Relaxed structures from a DFT study of CH3C(O)2CHC(CH3)O adsorbed on Ru(0001)

They can include metastable forms and reference structures, such as a clean host or a free molecule. Learned potentials proposed many of the starting structures, and made any amorphous part.

A slab (C5H7O3Ru64), relaxed in rev-vdW-DF2 with the first 32 atoms held:
79
Lattice="10.8425 0 0 -5.4212 9.3898 0 0 0 25" pbc="T T F"
Ru 0 1.565 6
Ru 2.711 1.565 6
Ru 5.421 1.565 6
Ru 8.132 1.565 6
Ru -1.355 3.912 6
Ru 1.355 3.912 6
Ru 4.066 3.912 6
Ru 6.777 3.912 6
Ru -2.711 6.26 6
Ru 0 6.26 6
Ru 2.711 6.26 6
Ru 5.421 6.26 6
Ru -4.066 8.607 6
Ru -1.355 8.607 6
Ru 1.355 8.607 6
Ru 4.066 8.607 6
Ru 1.355 0.783 8.138
Ru 4.066 0.783 8.138
Ru 6.777 0.783 8.138
Ru 9.487 0.783 8.138
Ru 0 3.13 8.138
Ru 2.711 3.13 8.138
Ru 5.421 3.13 8.138
Ru 8.132 3.13 8.138
Ru -1.355 5.477 8.138
Ru 1.355 5.477 8.138
Ru 4.066 5.477 8.138
Ru 6.777 5.477 8.138
Ru -2.711 7.825 8.138
Ru 0 7.825 8.138
Ru 2.711 7.825 8.138
Ru 5.421 7.825 8.138
Ru 1.373 8.608 10.25
Ru 0.009 1.561 10.28
Ru 2.721 1.569 10.277
Ru 5.424 1.561 10.271
Ru 8.134 1.567 10.269
Ru -1.351 3.898 10.256
Ru 1.363 3.913 10.278
Ru 4.067 3.911 10.267
Ru 6.786 3.911 10.273
Ru -2.709 6.255 10.276
Ru 0.013 6.255 10.266
Ru 2.717 6.254 10.274
Ru 5.427 6.254 10.274
Ru -4.064 8.607 10.259
Ru -1.355 8.604 10.267
Ru 4.072 8.602 10.281
Ru 1.346 0.785 12.316
Ru 4.066 0.804 12.33
Ru 6.811 0.811 12.318
Ru 9.481 0.766 12.322
Ru 2.741 3.125 12.326
Ru 5.423 3.141 12.333
Ru 8.104 3.112 12.322
Ru 6.75 5.447 12.328
Ru 4.091 5.471 12.331
Ru 0.009 7.846 12.315
Ru 2.746 7.848 12.323
Ru 5.409 7.832 12.324
Ru -0.004 3.084 12.354
Ru -1.364 5.484 12.365
Ru 1.369 5.485 12.366
Ru -2.709 7.819 12.357
H 0.313 2.847 14.331
O -2.477 7.919 14.309
O -0.164 8.008 14.252
O 1.114 5.475 14.402
C -0.114 5.028 14.543
C -1.288 5.856 14.52
C -1.277 7.367 14.829
C -0.227 3.597 15
H -2.171 5.373 14.958
H -1.257 3.263 15.166
H 0.366 3.485 15.926
C -1.242 7.626 16.336
H -1.269 8.711 16.507
H -2.111 7.163 16.822
H -0.316 7.216 16.762

A slab (C5H7O3Ru64), relaxed in rev-vdW-DF2 with the first 32 atoms held:
79
Lattice="10.8425 0 0 -5.4212 9.3898 0 0 0 25" pbc="T T F"
Ru 0 1.565 6
Ru 2.711 1.565 6
Ru 5.421 1.565 6
Ru 8.132 1.565 6
Ru -1.355 3.912 6
Ru 1.355 3.912 6
Ru 4.066 3.912 6
Ru 6.777 3.912 6
Ru -2.711 6.26 6
Ru 0 6.26 6
Ru 2.711 6.26 6
Ru 5.421 6.26 6
Ru -4.066 8.607 6
Ru -1.355 8.607 6
Ru 1.355 8.607 6
Ru 4.066 8.607 6
Ru 1.355 0.783 8.138
Ru 4.066 0.783 8.138
Ru 6.777 0.783 8.138
Ru 9.487 0.783 8.138
Ru 0 3.13 8.138
Ru 2.711 3.13 8.138
Ru 5.421 3.13 8.138
Ru 8.132 3.13 8.138
Ru -1.355 5.477 8.138
Ru 1.355 5.477 8.138
Ru 4.066 5.477 8.138
Ru 6.777 5.477 8.138
Ru -2.711 7.825 8.138
Ru 0 7.825 8.138
Ru 2.711 7.825 8.138
Ru 5.421 7.825 8.138
Ru 0.009 1.561 10.273
Ru 2.723 1.555 10.282
Ru 5.436 1.565 10.275
Ru 8.142 1.555 10.268
Ru -1.352 3.907 10.266
Ru 1.36 3.9 10.255
Ru 4.078 3.903 10.267
Ru 6.782 3.909 10.262
Ru 5.425 6.246 10.269
Ru -2.701 6.256 10.269
Ru 0.008 6.26 10.275
Ru 2.72 6.266 10.264
Ru -4.055 8.601 10.283
Ru -1.35 8.603 10.274
Ru 1.377 8.602 10.264
Ru 4.07 8.599 10.259
Ru 1.364 0.78 12.332
Ru 4.048 0.791 12.328
Ru 6.774 0.803 12.341
Ru 9.534 0.805 12.323
Ru -0.015 3.101 12.313
Ru 2.713 3.093 12.32
Ru 5.41 3.178 12.317
Ru 8.146 3.15 12.323
Ru 1.336 5.426 12.32
Ru -1.381 5.464 12.321
Ru 6.801 5.47 12.329
Ru -2.704 7.823 12.328
Ru -0.008 7.811 12.349
Ru 5.46 7.84 12.317
Ru 4.094 5.475 12.364
Ru 2.709 7.835 12.517
O 3.598 6.617 14.036
O 1.61 5.364 14.302
O 6.723 0.7 14.398
H 0.459 7.667 14.443
C 1.582 7.74 14.382
C 2.08 9.067 14.655
C 2.301 6.439 14.789
H 9.18 0.931 15.102
H 4.061 8.58 15.432
C 3.313 9.378 15.461
H 3.177 5.267 16.345
C 2.614 6.207 16.256
H 8.42 0.16 16.507
H 3.201 7.021 16.692
H 1.669 6.105 16.81

A slab (C5H7O3Ru64), relaxed in rev-vdW-DF2 with the first 32 atoms held:
79
Lattice="10.8425 0 0 -5.4212 9.3898 0 0 0 25" pbc="T T F"
Ru 0 1.565 6
Ru 2.711 1.565 6
Ru 5.421 1.565 6
Ru 8.132 1.565 6
Ru -1.355 3.912 6
Ru 1.355 3.912 6
Ru 4.066 3.912 6
Ru 6.777 3.912 6
Ru -2.711 6.26 6
Ru 0 6.26 6
Ru 2.711 6.26 6
Ru 5.421 6.26 6
Ru -4.066 8.607 6
Ru -1.355 8.607 6
Ru 1.355 8.607 6
Ru 4.066 8.607 6
Ru 1.355 0.783 8.138
Ru 4.066 0.783 8.138
Ru 6.777 0.783 8.138
Ru 9.487 0.783 8.138
Ru 0 3.13 8.138
Ru 2.711 3.13 8.138
Ru 5.421 3.13 8.138
Ru 8.132 3.13 8.138
Ru -1.355 5.477 8.138
Ru 1.355 5.477 8.138
Ru 4.066 5.477 8.138
Ru 6.777 5.477 8.138
Ru -2.711 7.825 8.138
Ru 0 7.825 8.138
Ru 2.711 7.825 8.138
Ru 5.421 7.825 8.138
Ru 2.715 6.245 10.25
Ru 0.01 1.564 10.259
Ru 2.713 1.559 10.28
Ru 5.419 1.569 10.256
Ru 8.14 1.564 10.274
Ru -1.35 3.909 10.274
Ru 1.362 3.908 10.28
Ru 4.079 3.909 10.271
Ru 6.783 3.905 10.272
Ru -2.701 6.258 10.268
Ru 0 6.257 10.273
Ru 5.427 6.259 10.27
Ru -4.056 8.597 10.276
Ru -1.346 8.598 10.278
Ru 1.355 8.598 10.264
Ru 4.073 8.61 10.266
Ru 1.368 0.791 12.315
Ru 0.02 3.137 12.324
Ru 2.709 3.143 12.322
Ru 5.429 3.166 12.322
Ru 8.129 3.166 12.327
Ru 1.359 5.435 12.321
Ru 4.074 5.433 12.319
Ru -1.374 5.455 12.332
Ru 6.785 5.471 12.333
Ru -2.727 7.8 12.327
Ru 2.729 7.805 12.313
Ru 5.445 7.818 12.329
Ru 4.035 0.807 12.352
Ru 6.793 0.786 12.367
Ru 9.488 0.781 12.357
Ru 0.006 7.809 12.366
O 9.462 0.522 14.306
H 3.679 0.663 14.341
O 2.954 7.866 14.251
O 0.121 8.035 14.4
C 7.083 0.528 14.523
C 0.356 9.32 14.545
C 2.963 9.149 14.829
C 4.599 0.746 15.009
H 7.109 1.533 14.963
H 4.829 1.803 15.182
H 4.209 0.284 15.935
C 3.175 8.987 16.334
H 4.123 8.458 16.501
H 8.643 0.581 16.82
H 2.353 8.399 16.765

A slab (C5H7O3Ru64), relaxed in rev-vdW-DF2 with the first 32 atoms held:
79
Lattice="10.8425 0 0 -5.4212 9.3898 0 0 0 25" pbc="T T F"
Ru 0 1.565 6
Ru 2.711 1.565 6
Ru 5.421 1.565 6
Ru 8.132 1.565 6
Ru -1.355 3.912 6
Ru 1.355 3.912 6
Ru 4.066 3.912 6
Ru 6.777 3.912 6
Ru -2.711 6.26 6
Ru 0 6.26 6
Ru 2.711 6.26 6
Ru 5.421 6.26 6
Ru -4.066 8.607 6
Ru -1.355 8.607 6
Ru 1.355 8.607 6
Ru 4.066 8.607 6
Ru 1.355 0.783 8.138
Ru 4.066 0.783 8.138
Ru 6.777 0.783 8.138
Ru 9.487 0.783 8.138
Ru 0 3.13 8.138
Ru 2.711 3.13 8.138
Ru 5.421 3.13 8.138
Ru 8.132 3.13 8.138
Ru -1.355 5.477 8.138
Ru 1.355 5.477 8.138
Ru 4.066 5.477 8.138
Ru 6.777 5.477 8.138
Ru -2.711 7.825 8.138
Ru 0 7.825 8.138
Ru 2.711 7.825 8.138
Ru 5.421 7.825 8.138
Ru 2.718 6.246 10.24
Ru 0.009 1.566 10.255
Ru 2.723 1.558 10.289
Ru 5.425 1.562 10.278
Ru 8.133 1.568 10.261
Ru -1.352 3.912 10.268
Ru 1.361 3.908 10.277
Ru 4.071 3.907 10.277
Ru 6.783 3.911 10.274
Ru -2.707 6.261 10.267
Ru 0.002 6.262 10.273
Ru 5.428 6.262 10.27
Ru -4.062 8.595 10.275
Ru -1.353 8.595 10.281
Ru 1.35 8.599 10.259
Ru 4.083 8.601 10.263
Ru 1.381 0.806 12.331
Ru 4.062 0.796 12.333
Ru 6.776 0.791 12.334
Ru 9.529 0.812 12.31
Ru 2.723 3.12 12.334
Ru 5.417 3.14 12.333
Ru 0.021 3.158 12.315
Ru 8.122 3.16 12.323
Ru 1.363 5.437 12.316
Ru 4.075 5.441 12.319
Ru -1.369 5.459 12.331
Ru 6.787 5.463 12.332
Ru -2.724 7.811 12.331
Ru 2.675 7.852 12.328
Ru -0.003 7.806 12.381
Ru 5.395 7.802 12.403
O 9.846 0.731 14.262
O 4.87 7.838 14.327
C 2.559 8.683 14.335
H 7.421 0.264 14.417
O 0.397 7.695 14.402
C 1.697 7.567 14.6
C 4.034 8.878 14.806
H 1.631 5.444 14.985
H 3.219 6.215 15.351
C 2.131 6.351 15.37
C 4.182 8.957 16.324
H 1.793 6.476 16.415
H 5.223 9.215 16.559
H 8.94 0.346 16.724
H 3.939 7.995 16.792

A slab (C5H7O3Ru64), relaxed in rev-vdW-DF2 with the first 32 atoms held:
79
Lattice="10.8425 0 0 -5.4212 9.3898 0 0 0 25" pbc="T T F"
Ru 0 1.565 6
Ru 2.711 1.565 6
Ru 5.421 1.565 6
Ru 8.132 1.565 6
Ru -1.355 3.912 6
Ru 1.355 3.912 6
Ru 4.066 3.912 6
Ru 6.777 3.912 6
Ru -2.711 6.26 6
Ru 0 6.26 6
Ru 2.711 6.26 6
Ru 5.421 6.26 6
Ru -4.066 8.607 6
Ru -1.355 8.607 6
Ru 1.355 8.607 6
Ru 4.066 8.607 6
Ru 1.355 0.783 8.138
Ru 4.066 0.783 8.138
Ru 6.777 0.783 8.138
Ru 9.487 0.783 8.138
Ru 0 3.13 8.138
Ru 2.711 3.13 8.138
Ru 5.421 3.13 8.138
Ru 8.132 3.13 8.138
Ru -1.355 5.477 8.138
Ru 1.355 5.477 8.138
Ru 4.066 5.477 8.138
Ru 6.777 5.477 8.138
Ru -2.711 7.825 8.138
Ru 0 7.825 8.138
Ru 2.711 7.825 8.138
Ru 5.421 7.825 8.138
Ru 1.371 3.925 10.25
Ru 0.007 1.555 10.254
Ru 2.715 1.566 10.269
Ru 5.431 1.563 10.267
Ru 8.131 1.562 10.272
Ru -1.369 3.918 10.252
Ru 4.079 3.904 10.267
Ru 6.776 3.921 10.271
Ru -2.702 6.25 10.26
Ru 0.003 6.253 10.267
Ru 2.729 6.269 10.265
Ru 5.426 6.259 10.277
Ru -4.059 8.604 10.284
Ru -1.338 8.606 10.269
Ru 1.365 8.609 10.268
Ru 4.071 8.611 10.291
Ru 6.73 0.747 12.323
Ru 1.376 0.782 12.321
Ru 4.06 0.807 12.33
Ru 0.023 3.128 12.296
Ru 2.74 3.11 12.319
Ru 5.417 3.131 12.334
Ru 8.113 3.072 12.349
Ru 4.095 5.472 12.322
Ru 6.736 5.485 12.33
Ru -2.74 7.838 12.322
Ru 2.727 7.841 12.333
Ru 5.423 7.82 12.329
Ru 9.471 0.815 12.387
Ru 1.394 5.465 12.351
Ru -0.003 7.82 12.37
Ru -1.368 5.528 12.454
O -0.824 6.806 14.008
O 9.154 2.287 14.071
C -0.605 3.125 14.35
C -1.021 4.54 14.376
O 1.178 5.584 14.35
H -2.037 4.653 14.798
C -0.099 5.694 14.799
H 0.649 1.541 15.105
C 0.362 2.572 15.364
H 1.266 3.196 15.411
C -0.14 6.095 16.26
H -0.115 2.556 16.362
H 0.422 7.031 16.387
H -1.176 6.244 16.593
H 0.329 5.312 16.873
